Relaxed point defects in SCAl2 (Pna21)

Each is one defect in a periodic cell, named by the atoms that it adds and removes. Nearby atoms may have rearranged, and its site needn't be the most stable one. Unless it was free, the lattice is the bulk crystal's, which may come from another functional.

B in place of one C atom (Al32BC15S16, charge +1, atomic moments summing to 1.1 μB), relaxed in r2SCAN+rVV10:
64
Lattice="-6.0045 -7.0698 5.7185 6.0045 -7.0698 5.7185 -6.0045 7.0698 5.7185" pbc="T T T"
Al 0.695 -2.398 2.358
Al -2.303 -1.132 2.374
C -0.437 -0.901 2.87
Al -3.333 -2.907 4.773
Al -0.338 -0.63 4.804
Al 2.275 -5.925 5.209
Al -0.661 -4.665 5.218
Al -3.702 1.147 5.207
Al -3.503 -5.961 5.272
B -5.565 -6.17 5.728
C 0.431 -6.186 5.71
C -2.512 -4.386 5.73
C 3.378 -4.407 5.701
S -5.519 -2.692 5.695
S 0.488 -2.644 5.707
S -2.525 -0.874 5.69
C -5.558 0.892 5.709
C -2.567 2.646 5.694
S -5.52 4.448 5.699
Al 0.329 -6.442 7.637
Al 3.32 -4.166 7.632
Al -5.678 0.628 7.636
Al -2.697 2.909 7.616
Al -2.641 -4.142 7.657
Al -5.555 -6.429 7.837
Al -2.344 -1.141 8.043
Al 0.716 -9.446 8.073
Al -2.283 -8.232 8.099
Al -5.313 -2.395 8.077
Al 0.701 -2.404 8.07
Al -8.308 -1.147 8.083
C -0.471 -0.909 8.503
C -3.451 -9.712 8.559
C 2.569 -9.708 8.57
C -0.43 -7.964 8.572
S -3.411 -6.182 8.621
S 2.511 -6.187 8.556
S -6.5 -4.413 8.558
S -0.48 -4.411 8.577
C -3.455 -2.643 8.569
C -6.447 -0.892 8.561
S -3.499 0.883 8.561
S -6.496 2.655 8.567
Al -0.476 -0.704 10.408
Al -3.37 -9.946 10.487
Al -0.326 -7.7 10.495
Al -9.346 -2.912 10.481
Al -3.347 -2.918 10.495
Al -6.314 -0.637 10.485
Al -0.828 -11.671 10.805
Al -6.704 -4.673 10.946
Al -0.702 -4.678 10.947
Al -3.683 -5.926 10.978
S -2.502 -7.951 11.434
C -5.556 -6.173 11.422
C -2.555 -4.416 11.443
S -5.508 -2.658 11.424
S -8.478 -0.915 11.443
S -2.544 -0.877 11.432
Al -5.68 -6.443 13.343
Al -2.667 -4.156 13.366
S -6.508 -4.403 14.233
C -3.446 -9.711 14.28
S -3.511 -6.19 14.324

B in place of one C atom (Al32BC15S16, charge +3), loosely relaxed in r2SCAN+rVV10:
64
Lattice="-6.0045 -7.0698 5.7185 6.0045 -7.0698 5.7185 -6.0045 7.0698 5.7185" pbc="T T T"
Al 0.739 -2.381 2.398
Al -2.299 -1.16 2.448
C -0.437 -0.92 2.875
Al -3.279 -2.887 4.75
Al -0.28 -0.638 4.793
Al -3.517 -5.954 5.092
Al 2.219 -5.96 5.061
Al -0.669 -4.665 5.184
Al -3.653 1.148 5.244
C 0.445 -6.17 5.698
C 3.615 -4.612 5.733
C -2.538 -4.414 5.686
S 0.582 -2.703 5.693
S -5.449 -2.65 5.717
S -2.457 -0.887 5.699
C -5.522 0.905 5.696
C -2.517 2.658 5.709
S -5.454 4.456 5.715
B 4.323 -5.84 6.312
Al 0.336 -6.416 7.628
Al -2.663 -4.175 7.622
Al -5.679 0.665 7.619
Al -2.655 2.921 7.62
Al -6.01 -6.326 7.757
Al 3.426 -4.186 7.8
Al 0.736 -2.435 8.04
Al -2.263 -1.149 8.048
Al 0.721 -9.409 8.064
Al -2.309 -8.193 8.096
Al -5.252 -2.312 8.101
Al -8.265 -1.149 8.054
S -3.606 -6.18 8.44
C 2.563 -9.723 8.547
S -0.487 -4.41 8.549
C -0.388 -0.902 8.495
S -3.457 0.882 8.525
S -6.481 2.681 8.543
C -3.399 -9.735 8.6
C -0.442 -7.934 8.55
S 2.521 -6.191 8.592
C -3.401 -2.626 8.55
C -6.424 -0.852 8.556
S -6.44 -4.272 8.668
Al -3.352 -2.993 10.434
Al -0.229 -0.724 10.378
Al -3.256 -10.009 10.511
Al -0.31 -7.66 10.463
Al -9.294 -2.908 10.483
Al -6.322 -0.623 10.479
Al -0.376 -11.678 10.793
Al -3.68 -5.938 10.872
Al -0.667 -4.674 10.907
Al -6.651 -4.657 10.994
S -2.461 -7.994 11.4
C -5.519 -6.175 11.401
C -2.53 -4.44 11.392
S -5.452 -2.608 11.437
S -8.51 -0.876 11.415
S -2.338 -0.678 11.463
Al -5.611 -6.456 13.303
Al -2.649 -4.149 13.318
S -3.454 -6.199 14.226
C -3.415 -9.709 14.268
S -6.442 -4.423 14.253

B in place of one C atom (Al32BC15S16, charge +2, atomic moments summing to 1.6 μB), relaxed in r2SCAN+rVV10:
64
Lattice="-6.0045 -7.0698 5.7185 6.0045 -7.0698 5.7185 -6.0045 7.0698 5.7185" pbc="T T T"
Al 0.693 -2.409 2.373
Al -2.325 -1.136 2.378
C -0.459 -0.919 2.877
Al -3.324 -2.894 4.762
Al -0.343 -0.637 4.818
Al -3.457 -5.961 5.148
Al 2.286 -5.932 5.202
Al -0.656 -4.674 5.212
Al -3.696 1.146 5.215
B -5.555 -6.166 5.699
C 0.44 -6.187 5.708
C -2.523 -4.389 5.716
C 3.393 -4.412 5.719
S 0.493 -2.661 5.714
S -5.497 -2.648 5.71
S -2.517 -0.878 5.704
C -5.555 0.892 5.71
C -2.56 2.645 5.706
S -5.503 4.401 5.718
Al 0.327 -6.442 7.634
Al -2.652 -4.143 7.648
Al -5.68 0.633 7.638
Al -2.696 2.907 7.625
Al 3.312 -4.175 7.656
Al -5.645 -6.411 7.892
Al 0.705 -9.443 8.071
Al -2.298 -8.225 8.092
Al -5.303 -2.376 8.09
Al 0.709 -2.415 8.075
Al -8.298 -1.159 8.07
Al -2.348 -1.126 8.063
C -0.46 -0.908 8.528
C -3.451 -9.713 8.563
C 2.557 -9.714 8.563
C -0.444 -7.959 8.565
S -3.464 -6.18 8.573
S 2.507 -6.192 8.563
S -6.51 -4.392 8.566
S -0.491 -4.413 8.568
C -3.448 -2.64 8.568
C -6.448 -0.887 8.564
S -3.499 0.888 8.566
S -6.504 2.656 8.568
Al -0.448 -0.82 10.445
Al -3.358 -9.939 10.484
Al -0.333 -7.683 10.482
Al -9.329 -2.917 10.481
Al -3.349 -2.922 10.489
Al -6.309 -0.636 10.485
Al -0.795 -11.542 10.844
Al -0.707 -4.692 10.934
Al -3.694 -5.928 10.964
Al -6.7 -4.672 10.962
S -2.503 -7.951 11.423
C -5.56 -6.178 11.426
C -2.559 -4.424 11.427
S -5.508 -2.654 11.425
S -8.497 -0.903 11.432
S -2.524 -0.874 11.439
Al -5.681 -6.442 13.347
Al -2.666 -4.149 13.348
C -3.443 -9.712 14.284
S -3.497 -6.196 14.271
S -6.498 -4.408 14.266

B in place of one C atom (Al80BC39S40, charge -1), relaxed in r2SCAN+rVV10:
160
Lattice="0 14.1396 0 6.0045 7.0698 -11.437 -12.0089 7.0698 -5.7185" pbc="T T T"
Al -5.69 14.751 -15.202
Al -2.682 17.033 -15.238
Al -5.678 21.836 -15.238
Al -2.676 24.12 -15.239
Al -2.31 13.009 -14.793
Al -5.317 18.808 -14.795
Al -2.308 20.059 -14.793
Al -5.313 25.898 -14.799
C -3.448 11.501 -14.309
C -6.462 13.227 -14.258
C -0.444 13.252 -14.304
S -3.483 15.019 -14.259
S -6.515 16.813 -14.26
S -0.496 16.793 -14.299
C -3.451 18.561 -14.305
C -6.448 20.319 -14.304
C -0.445 20.317 -14.308
S -3.499 22.09 -14.306
S -6.501 23.86 -14.305
S -0.497 23.866 -14.307
Al -3.332 11.237 -12.381
Al 2.652 11.248 -12.38
Al -6.338 13.503 -12.35
Al -0.334 13.513 -12.377
Al -3.333 18.299 -12.378
Al 2.668 18.305 -12.372
Al -6.33 20.578 -12.379
Al -0.332 20.576 -12.379
Al -0.699 9.462 -11.932
Al -3.697 15.282 -11.921
Al 2.306 15.28 -11.925
Al -6.702 16.536 -11.921
Al -0.702 16.529 -11.926
Al -3.697 22.351 -11.932
Al 2.304 22.351 -11.925
Al -6.695 23.602 -11.934
C -2.561 9.715 -11.45
S -8.502 20.323 -11.453
C -8.554 23.86 -11.454
C 3.4 9.74 -11.448
S -5.5 11.478 -11.43
S 0.476 11.493 -11.445
S -8.517 13.256 -11.429
S -2.506 13.256 -11.435
S 3.497 13.264 -11.446
C -5.562 15.031 -11.433
C 0.441 15.029 -11.443
C -8.566 16.783 -11.435
C -2.56 16.786 -11.436
C 3.445 16.781 -11.448
S 0.481 18.546 -11.447
S -5.501 18.559 -11.434
S -2.508 20.328 -11.447
S 3.464 20.307 -11.45
C -5.558 22.098 -11.447
C 0.435 22.097 -11.45
Al 0.332 7.699 -9.522
Al -8.675 9.97 -9.524
Al -2.674 9.975 -9.522
Al 3.333 9.982 -9.521
Al -5.68 14.769 -9.51
Al 0.329 14.771 -9.515
Al -8.681 17.046 -9.51
Al -2.672 17.047 -9.512
Al 3.331 17.045 -9.52
Al -5.674 21.839 -9.519
Al 3.704 5.922 -9.078
Al -5.305 11.744 -9.063
Al 0.697 11.752 -9.069
Al -8.315 12.989 -9.058
Al -2.304 12.996 -9.066
Al 3.699 12.998 -9.069
Al -5.303 18.819 -9.068
Al 0.696 18.815 -9.074
Al -8.307 20.069 -9.07
Al -2.303 20.067 -9.072
S -3.493 7.951 -8.587
S 2.506 7.952 -8.587
S -6.491 9.724 -8.586
S -0.496 9.725 -8.591
C -9.454 11.485 -8.584
C -3.441 11.493 -8.585
C 2.556 11.5 -8.587
C -6.449 13.246 -8.582
C -0.443 13.253 -8.582
S -9.505 15.019 -8.58
S -3.501 15.019 -8.584
S 2.504 15.021 -8.587
S -6.5 16.796 -8.579
S -0.498 16.794 -8.583
C -9.45 18.568 -8.585
C -3.441 18.568 -8.584
C 2.556 18.565 -8.591
C -6.441 20.319 -8.586
C -0.441 20.319 -8.591
S -9.473 22.087 -8.626
Al -6.321 6.435 -6.655
Al -0.32 6.436 -6.663
Al -9.343 11.219 -6.651
Al -3.317 11.234 -6.659
Al 2.682 11.23 -6.663
Al -6.333 13.509 -6.654
Al -0.32 13.513 -6.653
Al -9.341 18.314 -6.651
Al -3.323 18.3 -6.659
Al 2.681 18.306 -6.666
Al -9.651 8.233 -6.216
Al -3.683 8.208 -6.207
Al 2.311 8.211 -6.208
Al -6.665 9.472 -6.207
Al -0.687 9.46 -6.213
Al -9.703 15.287 -6.203
Al -3.697 15.282 -6.211
Al 2.315 15.283 -6.203
Al -6.698 16.532 -6.206
Al -0.689 16.53 -6.2
S 0.505 4.416 -5.736
S -2.493 6.185 -5.726
B -11.549 7.959 -5.732
C -5.542 7.956 -5.726
C 0.448 7.956 -5.73
C -8.505 9.737 -5.724
C -2.548 9.713 -5.727
S -11.519 11.515 -5.731
S -5.48 11.494 -5.727
S 0.506 11.477 -5.743
S -8.507 13.26 -5.729
S -2.503 13.26 -5.74
C -11.563 15.029 -5.726
C -5.559 15.029 -5.726
C 0.453 15.03 -5.724
C -8.56 16.787 -5.728
C -2.556 16.78 -5.735
S -11.523 18.52 -5.733
S -5.488 18.547 -5.729
S -8.461 20.313 -5.73
Al -5.673 7.7 -3.798
Al 0.328 7.696 -3.8
Al -2.67 9.972 -3.797
Al -5.671 14.768 -3.797
Al 0.332 14.767 -3.787
Al -2.671 17.05 -3.806
Al -5.311 4.682 -3.354
Al 0.691 4.671 -3.35
Al 0.697 11.737 -3.366
Al -2.313 12.984 -3.366
Al -2.305 5.928 -3.344
Al -5.311 11.742 -3.347
S -0.512 2.676 -2.907
C -3.451 4.429 -2.873
C -0.443 6.181 -2.868
S -3.499 7.951 -2.866
S -0.496 9.716 -2.872
C -3.452 11.487 -2.868
C -0.457 13.219 -2.918
S -3.496 15.017 -2.873
Al -0.338 13.496 -0.986
Al -0.316 6.439 -0.936
Al -0.739 2.392 -0.498
Al -0.69 9.461 -0.484

B in place of one C atom (Al80BC39S40, atomic moments summing to 0.5 μB), relaxed in r2SCAN+rVV10:
160
Lattice="0 14.1396 0 6.0045 7.0698 -11.437 -12.0089 7.0698 -5.7185" pbc="T T T"
Al -2.671 17.04 -15.234
Al -5.681 21.848 -15.237
Al -2.682 24.115 -15.241
Al -5.638 14.862 -15.095
Al -2.297 12.994 -14.772
Al -5.315 18.824 -14.792
Al -2.314 20.063 -14.795
Al -5.305 25.922 -14.805
C -3.45 11.5 -14.31
C -6.444 13.275 -14.286
C -0.438 13.254 -14.3
S -0.494 16.797 -14.302
C -3.453 18.562 -14.309
C -6.452 20.329 -14.309
C -0.453 20.317 -14.311
S -3.504 22.091 -14.309
S -6.496 23.885 -14.314
S -0.504 23.866 -14.309
S -3.454 15.03 -14.245
S -6.537 16.849 -14.247
Al -3.34 11.237 -12.38
Al 2.624 11.261 -12.378
Al -6.337 13.516 -12.354
Al -0.333 13.519 -12.373
Al -3.334 18.302 -12.378
Al 2.675 18.314 -12.384
Al -6.335 20.583 -12.381
Al -0.344 20.574 -12.382
Al -0.711 9.461 -11.934
Al -3.689 15.289 -11.894
Al 2.305 15.291 -11.928
Al -6.706 16.546 -11.899
Al -0.695 16.539 -11.924
Al 2.27 22.349 -11.933
Al -3.704 22.352 -11.933
Al -6.699 23.607 -11.938
C -2.57 9.716 -11.452
C 3.448 16.793 -11.453
S -8.508 20.328 -11.451
S 3.505 20.339 -11.462
C -5.565 22.103 -11.451
C -8.56 23.86 -11.455
C 3.347 9.742 -11.434
S -5.51 11.488 -11.444
S 0.463 11.496 -11.443
S -8.514 13.26 -11.438
S -2.509 13.26 -11.438
S 3.491 13.266 -11.446
C -5.561 15.04 -11.435
C 0.443 15.037 -11.445
C -8.573 16.785 -11.437
C -2.554 16.796 -11.434
S -5.504 18.563 -11.437
S 0.498 18.56 -11.449
S -2.515 20.327 -11.447
C 0.416 22.093 -11.449
Al 0.316 7.701 -9.521
Al -8.678 9.969 -9.526
Al -2.681 9.976 -9.524
Al 3.293 9.986 -9.509
Al -5.683 14.772 -9.509
Al 0.326 14.777 -9.517
Al -8.686 17.039 -9.512
Al -2.669 17.054 -9.51
Al 3.336 17.059 -9.525
Al -5.676 21.839 -9.524
Al 3.709 5.949 -9.081
Al -5.312 11.747 -9.069
Al 0.686 11.758 -9.068
Al -8.319 12.986 -9.06
Al -2.311 12.998 -9.068
Al 3.693 13.006 -9.07
Al -5.304 18.818 -9.071
Al 0.701 18.826 -9.074
Al -8.306 20.06 -9.078
Al -2.307 20.067 -9.07
S -3.499 7.951 -8.59
S 2.496 7.956 -8.587
S -6.499 9.723 -8.59
S -0.503 9.728 -8.592
C -9.457 11.48 -8.584
C -3.449 11.495 -8.591
C 2.547 11.513 -8.582
C -6.454 13.247 -8.586
C -0.451 13.26 -8.588
S -9.509 15.012 -8.583
S -3.504 15.025 -8.588
S 2.506 15.033 -8.594
S -6.506 16.798 -8.583
S -0.493 16.803 -8.585
C -9.456 18.564 -8.593
C -3.445 18.569 -8.581
C 2.567 18.583 -8.595
C -6.444 20.318 -8.591
C -0.446 20.32 -8.587
S -9.488 22.075 -8.606
Al -6.297 6.427 -6.666
Al -0.326 6.436 -6.66
Al -9.354 11.192 -6.658
Al -3.33 11.229 -6.666
Al 2.674 11.236 -6.659
Al -6.341 13.504 -6.658
Al -0.328 13.517 -6.663
Al -9.346 18.289 -6.668
Al -3.323 18.3 -6.657
Al 2.678 18.311 -6.667
Al -9.565 8.108 -6.204
Al -3.685 8.209 -6.211
Al 2.304 8.212 -6.206
Al -6.673 9.459 -6.214
Al -0.695 9.456 -6.217
Al -9.705 15.269 -6.209
Al -3.706 15.284 -6.215
Al 2.313 15.287 -6.22
Al -6.706 16.527 -6.21
Al -0.693 16.535 -6.213
S 0.496 11.479 -5.751
S -2.514 13.261 -5.753
S 0.501 4.414 -5.729
S -2.499 6.185 -5.725
B -11.546 7.959 -5.701
C -5.545 7.952 -5.728
C 0.442 7.956 -5.728
C -8.535 9.695 -5.724
C -2.554 9.715 -5.731
S -11.536 11.455 -5.727
S -5.502 11.483 -5.729
S -8.522 13.236 -5.733
C -11.569 15.026 -5.729
C -5.568 15.025 -5.73
C 0.452 15.037 -5.74
C -8.57 16.774 -5.731
C -2.556 16.778 -5.73
S -5.492 18.541 -5.729
S -11.519 18.57 -5.747
S -8.435 20.265 -5.718
Al -5.671 7.7 -3.799
Al 0.324 7.692 -3.8
Al -2.677 9.973 -3.803
Al -5.684 14.768 -3.802
Al 0.33 14.769 -3.818
Al -2.681 17.045 -3.803
Al -5.313 4.68 -3.355
Al -5.316 11.745 -3.351
Al 0.696 11.726 -3.392
Al -2.33 12.989 -3.396
Al 0.689 4.668 -3.349
Al -2.309 5.926 -3.347
C -0.462 13.219 -2.965
S -0.514 2.651 -2.872
C -3.454 4.427 -2.872
C -0.446 6.174 -2.866
S -3.498 7.951 -2.867
S -0.499 9.719 -2.875
C -3.453 11.493 -2.877
S -3.507 15.017 -2.873
Al -0.348 13.492 -1.069
Al -0.33 6.43 -0.938
Al -0.832 2.395 -0.493
Al -0.694 9.463 -0.496
